KZn4PO3 (P-6m2)

The formula and the starting structure were drawn at random, so another structure may well be more stable.

The geometry is from PBE (VASP, 520 eV cutoff) under symmetry constraints. Single-point runs followed with r2SCAN (VASP). Values from the machine-learned potential MACE-MPA-0 follow a separate relaxation.

Computing times, on virtual CPUs of a shared server
Method | k-points | One run
PBE (VASP) | 5×5×6 | 70 s on 1 CPU
r2SCAN (VASP) | 5×5×6 | 8.9 min on 1 CPU
MACE-MPA-0 | n/a | under 1 s on 1 CPU
One run is the wall time to compute the 9-atom cell from scratch, at fixed geometry with those k-points, plus any analysis of its bands, orbitals and charges, which differs between methods.

A machine-learned potential finds that this structure, once disturbed, distorts and gains at least 51 meV per atom. The formation energy's elemental references include orthorhombic P.

The crystal is hexagonal (P-6m2). Its primitive cell in POSCAR format:
KZn4PO3
1.0
6.4755 0 0
-3.2377 5.6079 0
0 0 4.033
O P K Zn
3 1 1 4
Direct
0.5043 0.0086 0
0.9914 0.4957 0
0.5043 0.4957 0
0 0 0.5
0.6667 0.3333 0.5
0.8572 0.1428 0
0.2856 0.1428 0
0.8572 0.7144 0
0.3333 0.6667 0

At 0 K, MACE-MPA-0 finds it unstable, with imaginary vibration at the zone centre (down to 39i cm⁻¹).

Property | Method and value
Band gap (eV) | PBE gives 0.48, r2SCAN gives 0.92
Formation energy (eV/atom) | PBE gives −0.926, MACE-MPA-0 gives −1.032
Volume per atom (Å³) | PBE gives 16.27, MACE-MPA-0 gives 16.43
Bulk modulus (GPa) | MACE-MPA-0 gives 67
Harmonic-mean electron mass (m_e) | PBE gives 0.061
Harmonic-mean hole mass (m_e) | PBE gives 0.27

In PBE the gap is direct; the valence edge is mainly O p, P p and Zn d; the conduction edge is mainly Zn s and P s.